Relaxed structures from a DFT study of randomly placed interstitial N atoms in W (Im-3m); 6.0 per 100 lattice sites

They can include metastable forms, forms that only their symmetry keeps from distorting, and reference structures, such as a clean host or a free molecule. Many lattices were held, and may come from another functional. Learned potentials proposed many of the starting structures, and made any amorphous part.

A periodic cell (12 N and 200 W atoms), relaxed in PBEsol with the lattice free:
212
Lattice="-3.145 -6.403 -12.6464 3.1531 -12.8282 6.3324 -14.1874 -1.602 4.7518" pbc="T T T"
W -4.734 -7.967 -11.082
N -3.147 -11.209 -9.469
W -6.342 -9.553 -9.486
W -3.143 -9.271 -9.513
W -6.295 -6.41 -9.485
W -3.095 -6.33 -9.453
W -1.566 -11.341 -7.938
W -7.9 -11.164 -7.896
W -4.718 -11.134 -7.905
W -17.302 -7.999 -7.893
W -14.159 -7.977 -7.886
W -11.084 -7.974 -7.883
W -7.953 -7.964 -7.924
W -4.762 -7.98 -7.884
W -4.709 -4.82 -7.907
W -1.581 -14.502 -7.811
N -4.722 -9.465 -6.399
W -3.088 -6.37 -6.354
W -6.299 -16.101 -6.315
W -3.116 -16.115 -6.286
W -12.578 -12.814 -6.34
W -9.43 -12.784 -6.342
W -6.284 -12.82 -6.291
W -15.721 -9.586 -6.348
W -12.625 -9.596 -6.267
W -9.563 -9.579 -6.295
W -6.67 -9.554 -6.319
W -2.785 -9.645 -6.292
W -6.348 -6.455 -6.319
W -9.494 -6.399 -6.287
W -3.162 -12.872 -6.243
W -12.623 -6.387 -5.95
W -4.787 -10.849 -4.853
W -7.838 -17.651 -4.77
W -14.173 -14.493 -4.769
W -7.847 -14.457 -4.767
W -14.122 -11.281 -4.774
W -1.469 -7.989 -4.817
W -4.715 -7.924 -4.79
W -4.715 -17.737 -4.738
W -1.546 -17.66 -4.729
W -4.708 -14.764 -4.693
W -1.567 -14.457 -4.714
W -10.958 -14.414 -4.748
N -4.708 -12.792 -4.703
W -1.491 -11.258 -4.742
W -11.027 -11.246 -4.741
W -7.92 -11.203 -4.722
W -14.203 -8.018 -4.67
W -11.034 -7.996 -4.673
W -7.938 -7.967 -4.688
W -7.889 -4.826 -4.714
W -4.711 -4.828 -4.733
W -1.575 -4.763 -4.735
W -9.45 -19.264 -3.484
W -9.389 -12.881 -3.262
W -6.318 -19.237 -3.183
W -9.41 -16.049 -3.188
W -0.022 -15.968 -3.163
W -12.612 -12.92 -3.209
W -6.237 -12.833 -3.209
W -3.179 -12.788 -3.206
W 0.007 -12.832 -3.152
W -15.572 -9.918 -3.159
W -6.357 -9.56 -3.156
W -3.142 -9.59 -3.219
W -6.302 -6.406 -3.151
W -3.152 -6.382 -3.204
W -15.782 -6.028 -3.15
W -6.303 -3.228 -3.168
W -3.166 -3.198 -3.154
W -6.295 -16.1 -3.135
W -3.128 -16.099 -3.131
W -12.584 -16.048 -3.139
W -12.546 -9.641 -3.105
W -9.488 -9.617 -3.119
N -15.776 -7.98 -3.137
W -9.439 -6.351 -3.133
W -12.624 -6.312 -3.074
W -1.551 -8.016 -1.944
W -1.548 -11.185 -1.653
N -9.472 -19.225 -1.55
W -10.983 -17.668 -1.564
W -7.911 -17.678 -1.561
W -4.763 -17.688 -1.579
W -11.01 -14.553 -1.61
W -14.172 -14.484 -1.577
W -7.812 -14.5 -1.635
W -1.604 -14.393 -1.553
W -11.019 -11.579 -1.644
W -14.042 -11.342 -1.573
W -7.849 -11.232 -1.62
W -4.748 -11.131 -1.635
W -14.183 -7.954 -1.59
W -4.745 -7.982 -1.616
W -11.032 -7.675 -1.555
W -7.861 -4.791 -1.571
W -4.718 -4.804 -1.583
W -1.583 -4.793 -1.585
W -10.999 -4.742 -1.568
W -1.573 -1.604 -1.569
W -14.15 -17.65 -1.546
W -4.684 -14.455 -1.547
N -11.011 -9.629 -1.548
W -7.873 -7.975 -1.547
W -14.202 -4.759 -1.538
W -9.376 -12.938 -0.33
W -6.283 -12.826 -0.056
W -3.152 -12.456 -0.065
W -12.593 -19.198 0.03
W -3.158 -16.357 0.012
W -6.307 -16.054 0.014
W -12.598 -16.026 0.021
W -9.433 -16.031 0.014
W -0.031 -15.989 0.032
N -3.15 -14.404 -0.012
W -12.579 -12.904 0.011
W -0.015 -12.773 0.018
W -12.535 -9.624 -0.039
W -9.466 -9.601 -0.024
W -6.311 -9.603 -0.015
W -0.09 -9.592 -0.035
W -3.157 -9.48 -0.027
N -1.638 -7.972 0
W -9.415 -6.388 0.048
W -6.277 -6.378 0.003
W -3.13 -6.417 0.018
W -0.084 -6.436 -0.036
W -9.449 -3.228 0
W -6.289 -3.206 -0.018
W -3.139 -3.216 -0.005
W -0.014 -3.196 0.013
W -12.614 -6.437 0.065
W -12.613 -3.531 0.068
W -4.713 -14.428 1.537
W -7.929 -11.279 1.532
W -14.102 -11.241 1.535
W -4.745 -11.23 1.545
W -7.865 -1.636 1.534
W -7.862 -17.566 1.642
W -11.039 -17.516 1.623
W -10.989 -14.393 1.608
W -7.879 -14.4 1.6
W -1.619 -14.412 1.56
W 1.538 -14.423 1.618
N -9.455 -12.808 1.607
W -10.989 -11.269 1.608
W -1.591 -11.207 1.615
W 1.526 -11.2 1.61
W -14.149 -7.978 1.552
W -10.995 -8.006 1.623
W -7.841 -8.018 1.607
W -4.786 -8.011 1.628
W 1.197 -8.046 1.576
W -14.221 -4.832 1.648
W -11.011 -4.838 1.644
W -7.886 -4.76 1.572
W -4.698 -4.765 1.561
W -1.571 -4.775 1.643
W -4.729 -1.622 1.558
W -1.726 -8.089 1.946
W -6.3 -9.965 3.127
W -12.609 -9.602 3.102
W -6.312 -6.059 3.144
W -9.457 -16 3.219
W -6.293 -16.003 3.171
W -12.631 -15.9 3.206
W -6.292 -12.926 3.152
W -3.154 -12.853 3.156
W -0.002 -12.863 3.175
W -12.603 -12.793 3.219
W -3.208 -9.707 3.226
W -0.032 -9.744 3.249
W -9.442 -9.618 3.164
N -6.278 -8.013 3.168
W -12.616 -6.427 3.216
W -9.458 -6.391 3.189
W -3.178 -6.363 3.238
W -12.608 -3.224 3.203
W -9.473 -3.19 3.164
W -6.341 -3.113 3.169
W -0.066 -6.74 3.348
W -9.51 -12.814 3.534
W -4.717 -14.459 4.727
W -1.57 -14.451 4.732
W -7.829 -7.959 4.692
W -4.761 -8.015 4.732
W -7.895 -14.439 4.826
W -4.712 -11.302 4.753
W -1.57 -11.291 4.778
W 1.604 -11.26 4.763
W -7.834 -11.234 4.759
W -11.104 -11.112 4.789
W -11.063 -8.037 4.78
W -11.036 -4.826 4.768
W -7.914 -4.748 4.766
W -11.053 -14.432 4.859
W -1.639 -8.119 4.893
W -3.138 -12.875 6.313
W 0.011 -12.857 6.325
W -6.279 -12.849 6.263
W -6.208 -9.636 6.307
W -9.118 -9.526 6.303
N -9.467 -14.414 6.387
W -9.482 -12.476 6.409
N -11.06 -9.563 6.356
W -12.685 -6.431 6.356
W -7.929 -14.47 7.895
W -11.024 -14.429 7.924
W -11.074 -11.168 7.939
W -7.842 -11.185 7.922
W -9.466 -12.806 9.502

A periodic cell (12 N and 200 W atoms), relaxed in PBEsol with the lattice free:
212
Lattice="-0.0094 -6.3572 -12.6829 -12.6558 -6.3682 3.1668 -6.3343 12.7372 -6.3577" pbc="T T T"
W -7.894 4.794 -17.473
W -15.836 0.045 -15.883
W -9.535 0.014 -15.851
W -9.519 3.214 -15.864
W -6.354 3.272 -15.865
W -6.341 6.425 -15.871
W -6.353 0.314 -15.835
W -12.662 3.18 -15.847
W -14.275 -1.568 -14.375
W -17.457 -1.551 -14.331
W -11.095 -1.59 -14.301
W -7.971 -1.602 -14.277
W -4.735 -1.572 -14.27
W -14.24 1.604 -14.293
W -11.1 1.607 -14.287
W -17.399 1.654 -14.258
W -7.981 1.677 -14.283
W -4.728 1.7 -14.27
W -11.089 4.785 -14.269
W -7.933 4.815 -14.294
N -6.358 -1.577 -12.789
W -12.677 -6.37 -12.663
W -3.124 -6.353 -12.656
W -15.828 -6.318 -12.669
W -6.316 -3.524 -12.666
W -12.649 -3.193 -12.728
W -9.528 -3.202 -12.688
W -3.151 -3.159 -12.683
W -15.856 -3.149 -12.746
W -15.85 0.034 -12.739
W -12.652 0.025 -12.742
W -9.529 0.038 -12.712
W -3.157 0.09 -12.686
W -6.363 0.376 -12.713
W -15.819 3.182 -12.683
W -12.663 3.187 -12.701
W -9.535 3.225 -12.698
W -6.364 3.319 -12.708
W -9.515 6.372 -12.7
W -6.35 6.405 -12.71
W -6.35 9.526 -12.691
W -9.543 -6.368 -12.608
W -6.274 -6.444 -12.601
W -14.248 -1.575 -11.447
W -4.805 -1.568 -11.274
W -11.076 -1.583 -11.165
W -7.913 -1.584 -11.216
W -17.426 -1.546 -11.157
W -14.266 -7.898 -11.068
W -11.106 -4.753 -11.081
W -7.949 -4.824 -11.076
W -4.71 -4.819 -11.083
W -14.243 -4.729 -11.116
W -1.593 -4.732 -11.075
W -1.606 -1.546 -11.098
W -17.42 1.594 -11.11
W -14.249 1.594 -11.139
W -11.106 1.607 -11.123
W -7.977 1.665 -11.114
W -4.776 1.671 -11.13
W -14.233 4.733 -11.115
W -11.104 4.785 -11.109
W -7.964 4.808 -11.117
W -4.827 4.832 -11.125
W -7.946 7.948 -11.114
W -7.896 -7.96 -10.968
W -4.719 -7.975 -11.045
W -11.084 -7.903 -10.758
W -9.506 -3.172 -9.559
W -6.357 -3.24 -9.593
W -3.152 -3.192 -9.564
W -9.53 0.016 -9.585
W -3.179 0.026 -9.573
W -6.376 0.071 -9.595
W -12.647 -12.367 -9.519
W -9.478 -9.54 -9.469
W -12.688 -9.448 -9.476
W -6.318 -6.391 -9.486
W -3.15 -6.37 -9.506
W -12.696 -6.284 -9.466
W -9.478 -6.344 -9.451
W -15.815 -3.101 -9.527
W -12.674 -3.135 -9.526
N -14.252 -1.515 -9.498
W -15.804 -0.023 -9.524
W -12.71 -0.017 -9.541
W -15.837 3.085 -9.522
W -12.687 3.155 -9.531
W -9.562 3.206 -9.538
W -6.454 3.216 -9.524
W -3.53 3.244 -9.497
W -12.69 6.336 -9.513
W -9.545 6.355 -9.522
W -6.395 6.37 -9.526
W -6.354 9.518 -9.51
W -4.78 -1.603 -8.359
W -7.903 -1.589 -8.119
W -4.741 -4.8 -7.962
W -11.044 -1.564 -8.005
W -1.553 -1.621 -7.979
W -11.116 1.608 -7.973
W -7.941 1.617 -7.978
W -4.792 1.604 -7.961
W -4.781 7.939 -7.963
W -7.902 -7.961 -7.882
W -11.041 -4.783 -7.939
W -7.89 -4.79 -7.937
W -1.591 -4.773 -7.927
W -14.244 -4.727 -7.877
W -17.439 1.587 -7.949
W -14.265 1.582 -7.924
W -17.438 4.731 -7.899
W -14.246 4.728 -7.918
W -11.119 4.781 -7.945
W -7.965 4.77 -7.927
W -4.868 4.839 -7.911
W -11.118 7.93 -7.915
W -7.966 7.892 -7.941
W -11.071 -7.942 -7.838
W -14.233 -1.682 -7.579
W -9.511 0.022 -6.483
W -3.177 -3.267 -6.359
W -9.401 -3.199 -6.424
W -6.277 -3.206 -6.408
N -4.766 -1.704 -6.403
W -3.189 -0.37 -6.409
W -15.881 0.029 -6.356
W -12.658 0.038 -6.366
W -6.275 0.006 -6.441
W -15.862 3.186 -6.354
W -12.687 3.192 -6.358
W -9.571 3.227 -6.395
W -6.36 3.203 -6.368
W -6.365 9.22 -6.363
W -12.659 -9.533 -6.343
W -12.626 -6.359 -6.334
W -9.467 -6.393 -6.325
W -6.326 -6.36 -6.33
W -12.289 -3.194 -6.32
N -2.885 1.558 -6.32
W -3.253 3.503 -6.332
W -9.535 6.334 -6.328
W -6.398 6.311 -6.303
W -15.846 6.352 -6.345
W -12.693 6.358 -6.349
W -9.499 9.504 -6.327
N -6.333 11.158 -6.344
N -14.239 -3.285 -6.23
W -7.902 -1.575 -5.164
W -11.013 -1.525 -4.874
W -8.168 1.65 -4.921
W -7.918 -4.786 -4.751
W -4.334 1.531 -4.827
W -14.31 1.634 -4.803
W -11.139 1.608 -4.769
W -14.276 4.783 -4.785
W -11.113 4.769 -4.765
W -11.098 7.938 -4.754
W -14.256 7.954 -4.771
W -4.743 7.982 -4.758
W -11.087 -8.01 -4.748
W -14.217 -4.769 -4.734
W -11.014 -4.798 -4.689
W -4.771 -4.801 -4.725
W -14.304 -1.583 -4.731
W -1.552 -1.638 -4.711
N -6.253 1.268 -4.668
W -17.446 4.784 -4.749
W -7.941 4.762 -4.722
W -4.799 4.811 -4.684
W -7.978 7.947 -4.748
W -4.645 -1.687 -4.448
W -6.282 2.798 -3.258
W -9.492 -6.714 -3.151
W -12.644 -6.44 -3.172
W -12.628 -3.123 -3.196
W -9.326 -2.834 -3.201
N -7.71 -1.535 -3.191
W -13 0.041 -3.237
W -9.111 0.031 -3.207
W -15.923 0.066 -3.173
N -11.043 0.19 -3.229
W -15.855 3.197 -3.205
W -12.706 3.21 -3.196
W -9.508 3.202 -3.178
W -3.118 3.219 -3.156
W -12.67 6.367 -3.192
N -9.513 -4.759 -3.146
W -6.317 -3.214 -3.126
W -3.137 -3.24 -3.1
W -6.193 -0.103 -3.111
W -3.062 -0.047 -3.105
N -6.36 4.717 -2.984
W -11.106 -1.443 -1.948
W -14.107 -4.783 -1.617
W -11.037 -4.769 -1.649
W -7.952 -4.784 -1.573
W -14.287 -1.562 -1.567
W -4.659 1.538 -1.569
W -14.263 1.623 -1.588
W -11.071 1.591 -1.634
W -1.566 1.655 -1.609
W -1.536 -1.613 -1.524
W -7.913 1.547 -1.531
W -4.68 -1.643 -1.446
W -7.861 -1.59 -1.22
W -12.627 -6.332 0.007
W -12.617 -3.119 -0.02
W -9.55 -3.142 0.039
N -11.095 -1.634 -0.027
W -6.312 -3.242 0.067
W -11.056 -4.728 1.577

A periodic cell (12 N and 200 W atoms), relaxed in PBEsol with the lattice free:
212
Lattice="-0.0031 12.6998 6.3285 -0.0013 6.3399 -12.6373 -15.9298 0.0038 0.0003" pbc="T T T"
W -14.341 7.942 -11.069
W -11.149 7.902 -11.079
W -4.762 8.015 -11.057
W -1.596 8.03 -11.063
W -7.982 7.938 -11.045
W -12.758 6.315 -9.552
W -9.567 9.479 -9.555
W -9.575 6.299 -9.496
W -15.912 6.388 -9.486
W -6.345 6.362 -9.501
W -3.204 6.403 -9.488
W -15.925 9.506 -9.466
W -12.759 9.474 -9.497
W -6.364 9.523 -9.488
W -3.185 9.546 -9.478
W -12.767 12.574 -9.47
W -6.37 12.645 -9.482
W -3.156 12.679 -9.464
W -15.921 12.641 -9.439
W -11.234 7.907 -7.971
W -14.339 4.74 -7.935
W -11.258 4.733 -7.916
W -7.93 4.788 -7.872
W -4.74 4.751 -7.944
W -1.58 4.861 -7.928
W -14.338 7.913 -7.911
W -7.94 7.875 -7.913
W -4.736 7.968 -7.907
W -1.578 7.957 -7.906
W -14.335 11.065 -7.891
W -11.184 11.081 -7.942
W -7.95 11.077 -7.934
W -4.774 11.086 -7.896
W -1.588 11.076 -7.886
W -14.367 14.202 -7.851
W -11.163 14.175 -7.919
W -7.96 14.188 -7.938
W -4.736 14.208 -7.917
W -1.604 14.225 -7.875
W -9.596 9.503 -6.662
W -9.578 15.84 -6.708
W -9.913 6.329 -6.374
W -9.557 12.647 -6.358
W -12.766 15.831 -6.419
W -6.334 3.2 -6.313
W -3.18 3.205 -6.323
W -0.005 3.242 -6.31
W -15.915 6.352 -6.343
W -12.83 6.355 -6.308
N -7.973 6.362 -6.332
W -6.027 6.373 -6.293
W -3.113 6.359 -6.315
W -15.897 9.496 -6.323
W -12.756 9.507 -6.337
W -6.36 9.488 -6.337
W -3.155 9.501 -6.307
W -15.921 12.618 -6.312
W -12.736 12.649 -6.304
W -6.371 12.556 -6.29
W -3.205 12.609 -6.302
W -6.334 15.483 -6.327
W -3.154 15.846 -6.318
W -0.056 15.852 -6.304
N -6.396 17.434 -6.318
W -9.561 3.193 -6.23
W -12.766 3.216 -5.992
W -7.967 4.822 -4.771
W -8.063 7.931 -4.775
W -1.515 7.883 -4.764
W -14.367 14.222 -4.771
W -11.095 14.246 -4.773
N -9.489 15.873 -4.773
N -1.618 15.871 -4.799
W -11.079 17.439 -4.823
W -7.944 17.41 -4.778
W -14.349 17.498 -4.818
W -4.843 17.484 -4.79
W -1.638 17.814 -4.768
W -14.362 4.801 -4.699
W -11.177 4.798 -4.675
W -4.732 4.768 -4.707
W -1.585 4.771 -4.746
W -14.304 7.937 -4.745
W -11.178 7.985 -4.714
W -4.755 7.96 -4.676
N -9.62 9.487 -4.726
W -4.787 11.041 -4.661
W -1.536 10.998 -4.743
W -14.305 11.092 -4.72
W -11.133 11.099 -4.717
W -8.048 11.094 -4.742
W -1.6 13.932 -4.72
W -8.004 14.244 -4.714
W -4.77 14.173 -4.707
W -12.762 15.864 -3.546
W -0.023 15.922 -3.263
W -9.55 3.207 -3.155
W -6.367 3.241 -3.166
W -3.177 3.192 -3.168
W -15.885 6.34 -3.163
W -3.125 6.338 -3.151
W -6.398 6.359 -3.173
W -15.799 9.478 -3.174
W -12.755 12.711 -3.168
W -3.204 15.908 -3.247
W -0.015 3.208 -3.149
W -12.749 3.279 -3.064
W -12.757 6.377 -3.138
W -9.619 6.354 -3.13
W -2.857 9.422 -3.148
W -12.737 9.545 -3.12
W -6.735 9.486 -3.147
N -4.798 9.539 -3.055
W -3.165 12.637 -3.056
W -15.906 12.657 -3.1
W -9.595 12.711 -3.073
W -6.402 12.671 -3.142
W -6.355 15.842 -3.13
W -9.667 9.578 -2.786
W -9.538 15.869 -2.837
W -11.124 1.642 -1.56
W -1.604 1.621 -1.593
W -7.977 1.652 -1.602
W -4.75 1.68 -1.61
W -1.549 4.737 -1.59
W -14.334 4.767 -1.555
W -8.014 4.766 -1.613
W -4.771 4.823 -1.561
W -1.471 7.835 -1.579
W -14.304 7.902 -1.571
W -4.772 7.934 -1.552
W -4.816 11.04 -1.567
W -4.751 14.305 -1.584
W -14.34 14.383 -1.608
W -1.574 14.632 -1.599
N -12.797 15.874 -1.606
W -14.365 1.667 -1.547
W -11.163 4.769 -1.55
W -11.206 7.92 -1.52
W -8.076 7.917 -1.546
W -1.462 10.761 -1.53
W -14.313 11.114 -1.547
W -11.242 11.185 -1.492
W -7.978 11.166 -1.504
N -1.631 12.695 -1.505
W -11.233 14.321 -1.533
W -7.943 14.301 -1.516
W -0.006 12.756 -0.051
W -12.738 0.032 -0.01
W -3.214 0.088 -0.049
W 0.001 0.053 -0.029
W -6.36 0.349 -0.005
W -15.925 3.187 0.012
W -12.745 3.181 0.026
W -9.57 3.182 -0.008
W -3.163 3.218 -0.009
W -6.394 3.273 -0.008
W -15.846 6.311 0.023
W -12.75 6.307 0.02
W -9.642 6.337 0.026
W -6.71 6.354 -0.012
N -4.777 6.387 -0.015
W -2.843 6.368 0.02
W -15.825 9.44 0.037
W -12.77 9.482 0.018
W -6.451 9.484 -0.003
W -3.144 12.659 -0.003
W -12.826 12.776 0.026
W -6.339 12.762 -0.016
W -3.125 9.508 0.073
W -9.619 9.584 0.119
W -9.592 12.721 0.058
W -14.335 4.735 1.596
W -11.167 4.728 1.584
W -8.005 4.733 1.59
W -4.769 4.81 1.553
W -1.545 4.757 1.616
W -14.335 7.854 1.601
W -11.17 7.871 1.584
W -7.998 7.936 1.605
W -4.785 7.898 1.562
W -1.521 7.925 1.639
W -14.341 11.132 1.649
N -9.622 11.137 1.562
W -5.031 11.095 1.603
N -3.119 11.119 1.551
W -1.201 11.085 1.633
W -7.694 11.157 1.643
W -14.39 14.335 1.607
W -11.147 14.342 1.625
W -7.941 14.337 1.596
W -4.764 14.307 1.578
W -1.581 14.337 1.59
W -11.548 11.155 1.656
W -9.574 6.313 3.135
W -9.574 9.567 3.08
W -3.176 12.694 3.126
W -12.771 9.162 3.181
W -6.355 9.43 3.205
W -3.178 9.545 3.18
N -12.891 11.118 3.224
W -9.542 12.721 3.158
W -15.929 12.784 3.202
W -6.342 12.82 3.208
W -12.782 13.076 3.224
W -15.905 9.446 3.252
W -14.347 11.12 4.741
W -11.221 11.144 4.705
W -7.893 11.148 4.735
W -1.587 11.146 4.739
W -4.799 11.109 4.768
W -9.551 12.726 6.276
